Relaxed point defects in Pr2S2Se (Pnma)

Each is one defect in a periodic cell, named by the atoms that it adds and removes. Nearby atoms may have rearranged, and its site needn't be the most stable one. Unless it was free, the lattice is the bulk crystal's, which may come from another functional.

Se in place of one Pr atom (Pr23S24Se13, charge +3), relaxed in r2SCAN+rVV10:
60
Lattice="0 0 10.8857 11.3488 0 0 0 12.1852 0" pbc="T T T"
Pr 9.213 5.104 0.036
Pr 2.12 7.129 -0.001
Pr 9.267 1.068 0.112
Pr 9.165 9.13 0.057
Pr 2.029 3.051 0.19
Pr 2.068 11.205 0.168
S 6.994 7.108 0.535
S 7.029 2.989 0.576
S 7.015 11.207 0.572
S 10.814 3.142 1.384
S 10.789 11.178 1.419
S 10.87 7.13 1.454
Pr 5.431 0.988 1.835
Pr 5.604 5.058 1.895
Pr 5.575 9.15 1.881
Se 2.65 5.062 2.287
Se 2.617 9.166 2.276
Se 2.553 1.006 2.351
Se 8.392 1.179 3.178
Se 8.291 5.124 3.233
Se 8.277 9.11 3.202
Pr 11.24 5.052 3.427
Pr 11.214 9.218 3.485
Se 10.486 0.261 3.821
S 5.337 3.024 3.954
S 5.301 7.11 3.962
S 5.289 11.141 3.961
S 1.363 7.128 4.814
Pr 3.798 1.004 5.234
S 1.774 3.004 5.316
Pr 3.649 5.219 5.297
Pr 3.644 9.01 5.286
S 1.738 11.218 5.327
Pr 7.867 11.145 5.383
Pr 7.853 3.133 5.485
Pr 7.866 7.124 5.473
S 9.952 1.047 6.026
S 10.027 5.061 6.03
S 9.991 9.168 6.06
S 6.204 1.028 6.825
S 6.17 5.078 6.831
S 6.182 9.174 6.814
Se 2.901 3.1 7.314
Se 2.871 11.082 7.326
Pr 0.12 7.123 7.413
Pr 11.298 3.1 7.604
Se 3.075 7.111 7.594
Pr 11.252 11.149 7.635
Se 8.671 3.018 8.68
Se 8.732 7.123 8.664
Se 8.66 11.224 8.733
Pr 5.781 3.034 8.891
Pr 5.736 7.123 8.858
Pr 5.791 11.195 8.866
S 0.502 1.026 9.542
S 0.507 5.114 9.518
S 0.474 9.157 9.575
S 4.118 1.021 10.095
S 4.197 4.984 10.194
S 4.176 9.262 10.175

Se in place of one Pr atom (Pr23S24Se13, charge -1), relaxed in r2SCAN+rVV10:
60
Lattice="0 0 10.8857 11.3488 0 0 0 12.1852 0" pbc="T T T"
Pr 9.213 5.075 0.026
Pr 9.214 9.139 0.024
Pr 9.218 1.015 0.087
S 7.039 7.107 0.535
S 7.082 3.024 0.61
S 7.082 11.187 0.608
S 10.892 7.11 1.315
S 10.879 3.057 1.4
S 10.878 11.162 1.401
Pr 5.593 5.07 1.922
Pr 5.591 9.146 1.923
Se 2.565 1.006 2.127
Pr 5.528 1.016 2.142
Se 2.625 5.107 2.144
Se 2.628 9.094 2.141
Se 8.341 1.018 3.222
Se 8.301 5.12 3.198
Se 8.3 9.104 3.198
Pr 11.234 5.107 3.438
Pr 11.235 9.103 3.436
Pr 11.344 1.015 3.503
S 5.255 3.151 3.984
S 5.191 7.106 4.013
S 5.253 11.065 3.984
S 1.349 3.18 4.832
S 1.381 7.108 4.805
S 1.347 11.035 4.83
Pr 3.558 5.032 5.293
Pr 3.558 9.18 5.293
Pr 7.804 3.037 5.438
Pr 7.802 11.172 5.436
Pr 7.825 7.104 5.451
S 9.965 1.011 6.027
S 9.946 5.074 6.026
S 9.945 9.131 6.026
Se 2.56 1.007 6.457
S 6.161 5.06 6.816
S 6.158 9.153 6.813
S 6.283 1.017 6.886
Pr 0.096 2.999 7.396
Pr 0.085 7.104 7.38
Pr 0.093 11.208 7.394
Se 3.059 7.103 7.571
Se 3.083 3.008 7.748
Se 3.086 11.196 7.749
Se 8.8 3.06 8.707
Se 8.733 7.115 8.663
Se 8.802 11.17 8.707
Pr 5.767 7.104 8.844
Pr 5.893 3 8.908
Pr 5.895 11.21 8.905
S 0.489 1.012 9.52
S 0.506 5.071 9.453
S 0.504 9.138 9.451
S 4.295 5.022 10.182
S 4.296 9.191 10.179
S 4.372 1.014 10.33
Pr 2.163 7.106 10.776
Pr 2.152 3.021 10.873
Pr 2.15 11.192 10.87

Se in place of one Pr atom (Pr23S24Se13, charge -3), loosely relaxed in r2SCAN+rVV10:
60
Lattice="0 0 10.8857 11.3488 0 0 0 12.1852 0" pbc="T T T"
Pr 9.174 9.151 0.045
Pr 9.144 1.026 0.08
Pr 9.178 5.068 0.055
S 6.992 2.994 0.624
S 7.07 7.087 0.578
S 6.988 11.175 0.574
S 10.821 3.076 1.379
S 10.854 7.122 1.359
S 10.811 11.172 1.381
Pr 5.561 9.033 1.894
Se 2.441 1.078 1.979
Pr 5.57 5.052 2.007
Se 2.589 5.106 2.147
Pr 5.428 0.981 2.187
Se 2.628 9.208 2.201
Se 8.306 5.134 3.231
Se 8.298 1.026 3.292
Se 8.257 9.153 3.257
Pr 11.296 1.046 3.504
Pr 11.246 5.094 3.47
Pr 11.198 9.12 3.459
S 5.256 3.174 4.033
S 5.733 10.895 3.995
S 5.144 7.104 4.055
Se 4.044 12.117 4.699
S 1.319 3.135 4.815
S 1.366 7.125 4.826
S 1.101 11.093 4.85
Pr 3.51 4.975 5.42
Pr 3.507 9.29 5.369
Pr 7.815 3.055 5.486
Pr 7.789 7.118 5.484
Pr 8.029 11.206 5.638
S 10.023 1.083 6.087
S 9.941 5.107 6.054
S 9.952 9.069 6.07
S 6.154 5.079 6.839
S 6.162 9.17 6.845
S 6.383 1.025 6.94
Pr 0.15 3.071 7.41
Pr 0.109 7.112 7.422
Pr 0.136 11.192 7.453
Se 3.06 7.136 7.603
Se 3.033 3.089 7.726
Se 2.964 11.121 7.808
Se 8.758 3.112 8.735
Se 8.718 7.119 8.688
Se 8.762 11.155 8.727
Pr 5.757 3.02 8.89
Pr 5.765 7.109 8.881
Pr 5.725 11.209 8.861
S 0.42 1.047 9.493
S 0.438 5.13 9.502
S 0.429 9.109 9.512
S 4.325 1.021 10.335
S 4.324 5.119 10.293
S 4.285 9.102 10.26
Pr 2.148 3.079 10.754
Pr 2.145 7.122 10.823
Pr 2.126 11.197 10.792

Se in place of one Pr atom (Pr23S24Se13, charge -2, atomic moments summing to 0.7 μB), loosely relaxed in r2SCAN+rVV10:
60
Lattice="0 0 10.8857 11.3488 0 0 0 12.1852 0" pbc="T T T"
Pr 9.182 1.039 0.038
Pr 9.193 5.08 0.009
Pr 9.188 9.146 0.03
Pr 2.113 11.201 0.034
S 7.049 11.189 0.547
S 7.02 3.038 0.561
S 7.088 7.094 0.557
S 10.858 3.068 1.344
S 10.879 7.124 1.324
S 10.845 11.188 1.383
Pr 5.58 5.075 2.001
Pr 5.608 9.112 1.963
Pr 5.526 1.024 2.057
Se 2.569 1.074 2.088
Se 2.601 5.096 2.135
Se 2.62 9.138 2.177
Se 8.337 1.044 3.188
Se 8.318 5.12 3.196
Se 8.33 9.097 3.187
Pr 11.258 5.103 3.442
Pr 11.254 9.121 3.443
Pr 11.343 1.053 3.487
S 5.357 11.089 3.871
S 5.248 3.099 4.005
S 5.176 7.12 4.043
S 1.317 3.142 4.812
S 1.385 7.122 4.816
S 1.266 11.108 4.842
Pr 3.562 9.283 5.342
Pr 7.822 3.082 5.402
Pr 3.524 4.975 5.398
Pr 7.839 11.173 5.373
Pr 7.814 7.11 5.454
S 9.956 1.049 6.01
S 9.951 5.119 6.024
S 9.927 9.127 6.016
Se 3.716 0.036 6.415
S 6.17 5.076 6.808
S 6.159 9.167 6.8
S 6.35 1.025 6.864
Pr 0.127 3.068 7.378
Pr 0.116 7.132 7.386
Pr 0.004 11.209 7.386
Se 3.086 7.097 7.587
Se 3.003 3.219 7.752
Se 2.84 10.675 7.938
Se 8.735 3.076 8.663
Se 8.736 7.139 8.651
Se 8.725 11.169 8.676
Pr 5.737 3.049 8.864
Pr 5.782 7.103 8.87
Pr 5.782 11.175 8.861
S 0.477 1.009 9.447
S 0.44 5.127 9.468
S 0.469 9.144 9.476
S 4.296 0.976 10.232
S 4.34 5.116 10.297
S 4.341 9.109 10.303
Pr 2.147 3.077 10.762
Pr 2.164 7.112 10.808

Pr in place of one S atom (Pr25S23Se12, charge +3), loosely relaxed in r2SCAN+rVV10:
60
Lattice="0 0 10.8857 11.3488 0 0 0 12.1852 0" pbc="T T T"
Pr 9.195 5.091 0.041
Pr 9.195 9.137 0.032
Pr 8.453 0.992 0.523
S 6.864 3.174 0.629
S 7.089 7.104 0.602
S 6.849 11.022 0.618
S 10.857 2.905 1.221
S 10.864 11.341 1.186
S 10.891 7.11 1.334
Se 2.523 1.013 2.032
Pr 5.564 5.154 2.025
Pr 5.557 9.056 2.024
Pr 5.425 1.014 2.077
Se 2.627 5.12 2.161
Se 2.625 9.093 2.175
Se 8.33 5.038 3.211
Se 8.328 9.189 3.203
Se 8.243 1.013 3.404
Pr 11.27 1.012 3.448
Pr 11.283 5.102 3.404
Pr 11.279 9.116 3.404
S 5.187 3.059 4.083
S 5.209 7.11 4.128
S 5.179 11.151 4.087
S 1.465 3.059 4.691
S 1.452 11.156 4.704
S 1.37 7.112 4.829
Pr 3.583 1.023 5.439
Pr 3.57 5.095 5.418
Pr 7.849 7.104 5.437
Pr 3.556 9.125 5.422
Pr 7.828 3.071 5.491
Pr 7.821 11.143 5.492
S 9.991 5.102 6.001
S 9.97 9.097 5.999
S 10.1 1.015 6.127
S 6.223 1.014 6.85
S 6.229 5.066 6.845
S 6.217 9.153 6.844
Pr 0.218 3.197 7.169
Pr 0.179 10.988 7.182
Pr 0.124 7.1 7.441
Se 3.081 3.019 7.645
Se 3.08 7.102 7.642
Se 3.031 11.217 7.678
Se 8.78 7.113 8.681
Se 8.894 2.919 8.822
Se 8.907 11.333 8.832
Pr 5.799 3.058 8.864
Pr 5.839 7.11 8.885
Pr 5.788 11.154 8.859
S 0.529 4.986 9.465
S 0.515 9.2 9.471
Pr 10.922 1.102 9.92
S 4.364 1.013 10.258
S 4.363 5.136 10.262
S 4.351 9.083 10.264
Pr 2.407 3.192 10.815
Pr 2.177 7.108 10.786
Pr 2.375 11.016 10.836

Pr in place of one S atom (Pr25S23Se12, charge +5), loosely relaxed in r2SCAN+rVV10:
60
Lattice="0 0 10.8857 11.3488 0 0 0 12.1852 0" pbc="T T T"
Pr 9.242 1.021 0.022
Pr 9.21 5.169 0.079
Pr 9.212 9.056 0.075
S 7.164 2.988 0.65
S 7.019 7.111 0.56
S 7.166 11.232 0.642
S 10.863 3.004 1.294
S 10.868 11.218 1.287
S 10.889 7.113 1.392
Pr 5.619 1.017 1.914
Pr 5.551 5.107 1.938
Pr 5.553 9.119 1.938
Se 2.762 1.004 2.102
Se 2.604 5.032 2.191
Se 2.606 9.165 2.192
Se 8.295 5.194 3.123
Se 8.294 9.035 3.126
Pr 0.201 1.018 3.207
Pr 11.254 5.067 3.443
Pr 11.255 9.153 3.44
S 5.085 3.023 3.95
S 5.196 7.109 4.021
S 5.09 11.195 3.957
Se 8.825 1.016 4.209
S 1.346 7.107 4.814
S 1.333 2.99 4.862
S 1.336 11.227 4.857
Pr 7.491 3.434 5.225
Pr 7.497 10.782 5.235
Pr 3.496 1.016 5.433
Pr 3.507 5.132 5.36
Pr 3.503 9.088 5.36
Pr 7.836 7.105 5.503
S 9.937 5.063 5.996
S 9.943 9.136 5.995
S 6.082 5.144 6.848
S 6.077 9.072 6.849
S 6.319 1.02 6.87
Pr 9.076 1.026 7.168
Pr 0.053 7.104 7.403
Pr 0.352 3.385 7.467
Pr 0.345 10.835 7.461
Se 3.169 3.046 7.636
Se 3.006 7.106 7.626
Se 3.164 11.164 7.635
Se 8.777 10.953 8.635
Se 8.78 3.275 8.655
Se 8.712 7.114 8.676
Pr 5.797 3.07 8.943
Pr 5.727 7.108 8.91
Pr 5.795 11.146 8.938
S 0.216 1.014 9.02
S 0.516 9.071 9.546
S 0.516 5.141 9.554
S 4.315 1.018 10.241
S 4.301 5.054 10.272
S 4.301 9.167 10.273
Pr 2.198 3.086 10.836
Pr 2.199 11.128 10.834
Pr 2.189 7.108 10.879

Pr in place of one S atom (Pr25S23Se12, charge +4, atomic moments summing to 0.6 μB), loosely relaxed in r2SCAN+rVV10:
60
Lattice="0 0 10.8857 11.3488 0 0 0 12.1852 0" pbc="T T T"
Pr 9.203 5.09 0.033
Pr 9.212 9.136 0.021
Pr 2.366 10.991 0.003
Pr 8.544 0.99 0.548
S 6.866 3.124 0.624
S 7.096 7.108 0.604
S 6.848 11.074 0.619
S 10.898 11.37 1.143
S 10.884 2.875 1.175
S 10.898 7.107 1.321
Pr 5.586 5.152 2.023
Pr 5.578 9.059 2.023
Se 2.53 1.012 2.069
Pr 5.406 1.014 2.075
Se 2.641 5.136 2.179
Se 2.635 9.069 2.184
Se 8.34 5.022 3.192
Se 8.339 9.205 3.186
Se 8.246 1.012 3.399
Pr 11.277 1.009 3.446
Pr 11.284 5.114 3.395
Pr 11.281 9.1 3.398
S 5.177 3.049 4.084
S 5.205 7.11 4.126
S 5.173 11.162 4.088
S 1.464 3.068 4.684
S 1.446 11.144 4.705
S 1.372 7.11 4.836
Pr 3.569 5.097 5.427
Pr 7.835 7.105 5.422
Pr 3.557 9.125 5.431
Pr 3.556 1.018 5.468
Pr 7.812 3.067 5.48
Pr 7.807 11.145 5.48
S 9.968 5.122 5.988
S 9.961 9.078 5.989
S 10.12 1.019 6.132
S 6.221 5.055 6.846
S 6.208 1.013 6.853
S 6.215 9.165 6.852
Pr 0.191 3.249 7.14
Pr 0.148 10.953 7.168
Pr 0.125 7.099 7.452
Se 3.085 7.103 7.648
Se 3.034 3.008 7.689
Se 2.988 11.227 7.72
Se 8.781 7.11 8.683
Se 8.91 2.907 8.822
Se 8.923 11.355 8.837
Pr 5.783 3.046 8.866
Pr 5.84 7.109 8.889
Pr 5.768 11.169 8.865
S 0.519 4.979 9.471
S 0.519 9.193 9.476
Pr 10.991 1.104 9.799
S 4.295 1.018 10.265
S 4.372 5.129 10.271
S 4.359 9.087 10.273
Pr 2.183 7.103 10.775
Pr 2.392 3.227 10.873

Pr in place of one S atom (Pr25S23Se12, charge +2, atomic moments summing to 0.4 μB), loosely relaxed in r2SCAN+rVV10:
60
Lattice="0 0 10.8857 11.3488 0 0 0 12.1852 0" pbc="T T T"
Pr 9.194 5.093 0.042
Pr 9.203 9.13 0.038
Pr 8.472 0.988 0.531
S 6.869 3.161 0.631
S 7.085 7.106 0.598
S 6.846 11.04 0.627
S 10.855 11.325 1.206
S 10.852 2.925 1.259
S 10.884 7.104 1.353
Se 2.494 1.015 2.005
Pr 5.56 5.15 2.024
Pr 5.538 9.062 2.017
Pr 5.391 1.011 2.062
Se 2.63 5.111 2.166
Se 2.615 9.101 2.168
Se 8.323 5.041 3.212
Se 8.318 9.18 3.206
Se 8.225 1.016 3.399
Pr 11.281 5.096 3.401
Pr 11.282 9.129 3.407
Pr 11.262 1.008 3.457
S 5.185 3.05 4.076
S 5.212 7.109 4.117
S 5.185 11.158 4.078
S 1.466 3.053 4.707
S 1.453 11.168 4.729
S 1.371 7.108 4.828
Pr 3.576 1.015 5.439
Pr 3.561 5.096 5.406
Pr 7.853 7.111 5.44
Pr 3.55 9.124 5.409
Pr 7.834 3.072 5.497
Pr 7.839 11.143 5.495
S 9.988 5.107 5.992
S 9.982 9.108 5.998
S 10.093 1.017 6.127
S 6.228 1.013 6.847
S 6.226 5.065 6.839
S 6.228 9.153 6.837
Pr 0.204 3.212 7.188
Pr 0.198 10.995 7.248
Pr 0.128 7.112 7.44
Se 3.079 3.025 7.643
Se 3.091 7.096 7.629
Se 3.083 11.175 7.645
Se 8.778 7.106 8.679
Se 8.89 2.922 8.814
Se 8.917 11.334 8.848
Pr 5.81 3.057 8.859
Pr 5.84 7.111 8.877
Pr 5.804 11.153 8.861
S 0.521 5.012 9.465
S 0.516 9.136 9.475
Pr 10.962 1.12 9.961
S 4.352 1.022 10.241
S 4.368 5.135 10.262
S 4.354 9.079 10.259
Pr 2.397 3.202 10.791
Pr 2.174 7.109 10.792
Pr 2.352 11.026 10.77

Pr in place of one Se atom (Pr25S24Se11, charge +5), loosely relaxed in r2SCAN+rVV10:
60
Lattice="0 0 10.8857 11.3488 0 0 0 12.1852 0" pbc="T T T"
Pr 9.22 5.118 0.007
S 3.807 0.872 0.224
S 7.102 3.086 0.542
S 7.075 7.127 0.568
S 7.104 11.244 0.576
S 10.919 3.029 1.385
S 10.887 7.161 1.352
S 11.236 11.4 1.47
Pr 5.671 9.147 1.916
Pr 5.591 5.121 1.965
Pr 5.91 1.187 2.072
Se 2.623 5.051 2.148
Se 2.623 9.09 2.099
Pr 2.677 11.79 2.566
Se 8.3 5.076 3.203
Se 8.291 9.241 3.196
Se 8.34 0.97 3.312
Pr 11.284 5.129 3.402
Pr 11.191 9.14 3.423
Pr 11.062 1.192 3.587
S 5.185 7.163 4.024
S 5.013 11.3 3.983
S 5.114 3.02 4.05
S 1.498 2.982 4.764
S 1.405 7.18 4.764
S 1.358 11.331 4.857
Pr 3.534 5.138 5.383
Pr 7.825 7.117 5.417
Pr 7.813 3.107 5.483
Pr 3.566 9.071 5.485
Pr 7.826 11.156 5.531
Pr 3.644 1.178 5.786
S 9.989 5.062 5.965
S 9.955 9.154 5.981
S 9.88 1.054 6.114
S 6.147 5.086 6.794
S 6.148 9.188 6.82
S 6.19 1.033 6.964
Pr 0.065 7.087 7.312
Pr 0.099 3.071 7.369
Pr 11.314 11.184 7.363
Se 3.037 7.088 7.638
Se 3.063 11.156 7.626
Se 3.069 3.105 7.8
Se 8.761 3.112 8.645
Se 8.723 7.123 8.635
Se 8.704 11.153 8.651
Pr 5.831 3.159 8.882
Pr 5.791 7.105 8.866
Pr 5.789 11.133 8.926
S 0.48 1.001 9.388
S 0.449 5.106 9.437
S 0.349 9.036 9.388
S 4.32 9.102 10.25
S 4.321 5.098 10.279
Pr 2.042 10.922 10.315
Pr 2.051 3.172 10.738
Pr 2.148 7.035 10.742
Pr 9.281 1.053 10.809
Pr 9.171 9.106 10.862
